Relaxed structures: amorphous Ta64La36 oxide

A learned potential made each cell by melting and quenching, and DFT then relaxed it at 0 K.

A cell of the glass, with its volume free (La11O69Ta21), relaxed in r2SCAN+rVV10:
101
Lattice="11.5107 0 0 0 11.5107 0 0 0 11.5107" pbc="T T T"
O 9.444 11.372 0.143
O 9.11 5.851 0.151
O 5.129 8.989 0.203
O 8.164 8.354 0.426
O 0.623 10.751 0.546
O 2.735 4.038 0.635
Ta 7.49 4.879 0.766
O 3.694 1.46 1.056
Ta 6.323 7.877 1.061
Ta 1.446 9.058 1.15
La 0.584 4.662 1.329
Ta 1.988 0.72 1.417
O 2.942 10.558 1.427
O 11.467 8.066 1.497
La 5.234 11.071 1.687
Ta 9.427 0.315 1.923
O 11.059 1.218 1.885
O 5.804 4.624 1.859
O 8.415 4.078 2.265
O 7.394 6.541 2.324
O 4.847 7.101 2.261
O 7.843 1.229 2.396
La 9.45 7.802 2.465
O 6.868 9.241 2.464
O 1.723 2.376 2.592
La 3.897 3.395 2.594
O 2.104 5.625 2.837
O 2.323 8.529 2.805
O 9.751 10.238 2.792
O 10.385 5.711 2.868
O 5.216 1.323 3.343
O 1.478 0.067 3.358
Ta 3.258 6.949 3.37
O 10.975 3.249 3.547
Ta 6.186 5.617 3.587
Ta 0.399 1.612 3.943
Ta 9.497 4.393 3.892
O 4.878 9.951 4.013
Ta 6.897 1.567 4.116
O 6.061 3.611 4.192
O 4.332 5.431 4.229
O 10.389 0.547 4.526
O 6.119 7.416 4.544
Ta 6.561 9.267 4.455
O 8.645 8.781 4.575
O 7.389 11.299 4.581
O 8.522 2.739 4.707
O 7.712 5.272 4.763
O 0.111 9.264 4.79
La 2.583 9.991 4.896
Ta 10.028 10.076 4.893
O 3.047 7.595 5.141
O 10.094 5.201 5.539
O 1.12 2.148 5.558
O 6.644 1.936 6.104
Ta 6.962 3.842 6.086
O 6.661 9.506 6.392
O 4.081 10.884 6.605
La 3.669 5.906 6.747
O 9.811 10.494 6.704
La 8.952 1.141 6.861
O 5.483 4.514 6.897
O 1.743 4.609 6.933
O 1.481 10.843 6.87
O 7.777 6.938 6.958
O 10.466 7.725 6.957
Ta 9.592 6.169 7.11
Ta 0.954 2.968 7.42
O 8.34 3.983 7.354
O 10.664 2.483 7.634
Ta 6.732 8.281 7.781
Ta 2.973 11.415 7.928
O 2.326 1.763 7.967
O 5.121 7.341 7.974
O 11.023 5.242 8.115
La 0.132 9.348 8.196
O 1.694 7.357 8.395
O 7.582 0.78 8.666
O 5.714 9.738 8.977
Ta 1.215 5.63 9.09
O 8.921 6.106 9.061
O 11.107 0.007 9.212
O 4.454 0.879 9.161
O 7.973 8.54 9.201
O 2.593 10.07 9.19
O 1.093 3.55 9.283
O 3.116 5.287 9.268
Ta 6.108 0.005 9.472
La 9.45 3.851 9.549
La 3.804 8.169 9.799
O 10.62 8.305 10.14
La 3.197 2.981 10.262
Ta 9.038 7.48 10.4
O 0.477 5.714 10.771
Ta 11.124 0.651 10.893
O 10.456 2.372 10.944
O 7.494 3.638 10.952
O 1.444 1.42 11.195
O 6.349 0.125 11.263
O 6.434 6.395 11.369
O 2.23 8.015 11.426

A cell of the glass, with its volume free (La11O69Ta21), relaxed in r2SCAN+rVV10:
101
Lattice="11.4073 0 0 0 11.4073 0 0 0 11.4073" pbc="T T T"
Ta 7.611 0.634 0.03
O 8.185 10.161 0.001
O 0.126 7.941 0.103
O 5.907 5.812 0.431
Ta 3.133 9.522 0.397
O 2.92 0.047 0.552
O 8.4 4.828 0.632
O 8.8 1.868 0.769
O 2.785 7.563 0.79
Ta 1.037 6.548 0.885
O 6.074 0.539 0.984
Ta 4.289 4.789 1.068
Ta 0.977 0.353 1.283
O 2.378 4.984 1.299
O 10.846 5.434 1.266
O 0.342 2.337 1.39
La 6.408 8.573 1.4
O 4.265 3.037 1.52
O 1.35 9.822 1.537
O 8.945 7.517 2.083
O 4.217 9.53 2.081
Ta 9.06 5.676 2.23
O 10.737 11.362 2.171
La 4.338 0.445 2.553
La 10.716 9.04 2.599
O 0.918 7.059 2.682
O 2.046 0.931 2.778
O 4.466 5.505 2.845
O 7.553 10.07 2.814
La 1.968 3.188 2.861
La 9.508 2.012 3.069
O 7.319 5.503 3.081
La 3.056 7.733 3.444
O 7.174 2.63 3.452
O 9.839 4.513 3.493
O 5.61 7.72 3.554
Ta 5.912 6 4.197
O 4.024 2.471 4.426
O 5.924 0.316 4.478
O 10.355 7.076 4.595
Ta 7.596 10.577 4.567
O 8.704 0.619 4.663
O 11.258 2.688 4.688
O 2.195 4.584 4.669
O 0.568 9.164 4.671
O 3.217 9.653 4.713
Ta 6.102 2.253 4.849
O 9.272 9.516 4.951
O 5.597 4.192 5.193
O 0.957 0.194 5.308
La 11.313 5.184 5.319
O 4.208 6.119 5.478
Ta 3.666 3.994 5.724
O 6.929 6.599 5.718
O 1.862 7.138 5.73
Ta 10.524 8.454 5.864
O 6.743 9.477 5.984
Ta 1.936 10.024 5.959
Ta 0.322 1.656 6.176
O 7.085 2.112 6.383
O 1.859 2.751 6.475
O 3.102 0 6.889
O 9.449 4.698 6.97
Ta 3.207 6.999 6.983
Ta 6.861 7.926 7.038
O 8.869 7.921 6.993
O 4.318 2.703 7.098
O 0.201 9.553 7.114
O 10.171 1.308 7.234
O 11.069 6.826 7.274
O 3.066 4.994 7.406
O 2.739 8.906 7.402
O 5.007 7.74 7.516
Ta 3.036 1.609 8.002
O 1.069 0.868 8.107
Ta 9.378 6.215 8.073
La 8.032 2.854 8.243
O 7.434 6.492 8.504
O 7.074 9.274 8.66
O 2.417 6.791 8.789
La 4.474 10.015 8.761
Ta 10.849 0.604 9.09
O 2.156 3.042 9.143
La 0.696 8.404 9.15
O 4.079 0.827 9.259
O 9.856 10.392 9.259
Ta 2.47 4.872 9.38
O 9.796 7.735 9.447
O 9.931 2.144 9.585
O 7.288 1.07 9.701
O 6.657 4.152 9.692
O 9.235 5.098 9.654
Ta 8.474 9.028 9.859
O 2.454 9.599 10.012
O 0.961 5.315 10.444
O 3.892 4.863 10.502
Ta 7.349 5.592 10.542
O 0.329 0.461 10.762
O 7.593 7.62 10.873
O 4.89 9.314 10.982
La 10.597 3.619 11.21

A cell of the glass, with its volume free (La11O69Ta21), relaxed in r2SCAN+rVV10:
101
Lattice="11.5542 0 0 0 11.5542 0 0 0 11.5542" pbc="T T T"
Ta 9.514 2.842 0.321
Ta 7.057 1.08 0.657
O 5.771 6.976 0.69
La 7.63 8.864 0.688
Ta 2.732 4.159 0.778
O 7.553 4.909 0.911
O 1.495 5.569 0.919
La 1.406 0.873 1.028
Ta 1.174 7.642 1.248
O 10.648 11.448 1.284
O 4.485 4.531 1.413
O 10.921 6.916 1.457
O 6.532 10.944 1.695
O 8.433 1.917 1.798
O 10.6 3.483 1.798
O 3.222 11.167 1.792
O 0.562 9.329 1.884
O 5.59 1.699 2.011
O 2.201 2.89 2.008
Ta 6.039 5.617 2.008
Ta 10.9 5.287 2.461
O 2.424 7.559 2.589
O 9.001 9.317 2.62
Ta 4.839 11.383 2.559
Ta 10.551 10.268 2.931
O 7.104 7.09 2.975
O 6.444 4.043 3.233
O 4.752 9.515 3.172
O 0.839 0.032 3.339
O 4.767 6.31 3.317
O 0.73 5.427 3.573
O 9.468 5.531 3.553
Ta 5.275 2.677 3.834
La 2.264 9.592 3.905
O 4.309 0.864 4.004
Ta 5.61 8.007 3.967
O 9.97 0.099 4.167
La 8.877 2.545 4.299
O 11.101 9.091 4.317
O 11.137 2.435 4.743
La 2.691 6.067 4.656
La 8.954 7.633 4.743
O 3.918 3.643 4.805
O 6.534 2.02 4.946
Ta 0.166 0.732 5.04
O 6.898 8.931 4.969
O 4.598 7.665 5.458
O 1.826 7.951 5.462
O 1.515 10.782 5.739
O 4.028 10.324 5.906
O 1.744 1.575 6.047
O 9.065 4.109 5.999
O 1.549 4.433 5.965
Ta 2.804 3.243 6.44
O 8.491 1.208 6.518
O 7.54 6.748 6.504
O 9.342 9.483 6.534
O 4.166 1.635 6.571
O 10.568 6.595 6.59
La 0.178 8.791 6.71
Ta 3.043 0.048 6.794
O 10.929 0.236 6.774
O 6.244 4.101 6.989
La 5.714 9.095 7.085
Ta 9.973 4.959 7.296
Ta 9.003 11.137 7.332
La 6.312 1.73 7.481
O 3.639 4.459 7.721
Ta 6.689 5.672 7.759
O 7.225 10.866 7.906
O 11.066 3.705 8.098
O 5.376 7.042 8.152
O 4.628 11.363 8.241
O 2.277 2.457 8.317
O 1.908 11.088 8.3
La 0.165 1.527 8.643
O 8.534 5.257 8.595
O 0.641 8.625 8.957
O 9.789 11.387 9.091
O 3.59 9.156 9.179
O 5.089 2.643 9.367
Ta 3.52 3.498 9.391
O 6.319 5.303 9.77
Ta 1.827 9.714 9.797
Ta 4.725 10.817 10.052
La 4.491 7.173 10.311
O 3.433 5.052 10.534
O 5.792 9.356 10.596
O 0.53 11.02 10.592
Ta 7.992 5.407 10.665
O 8.254 7.164 10.745
O 3.075 11.093 10.848
O 5.661 0.646 10.937
O 9.693 4.446 10.906
O 10.685 1.729 10.966
O 7.801 2.427 10.982
O 2.419 2.763 10.97
Ta 10.133 10.936 11.017
O 9.858 9.195 11.245
O 2.085 8.296 11.258
O 8.264 11.324 11.47
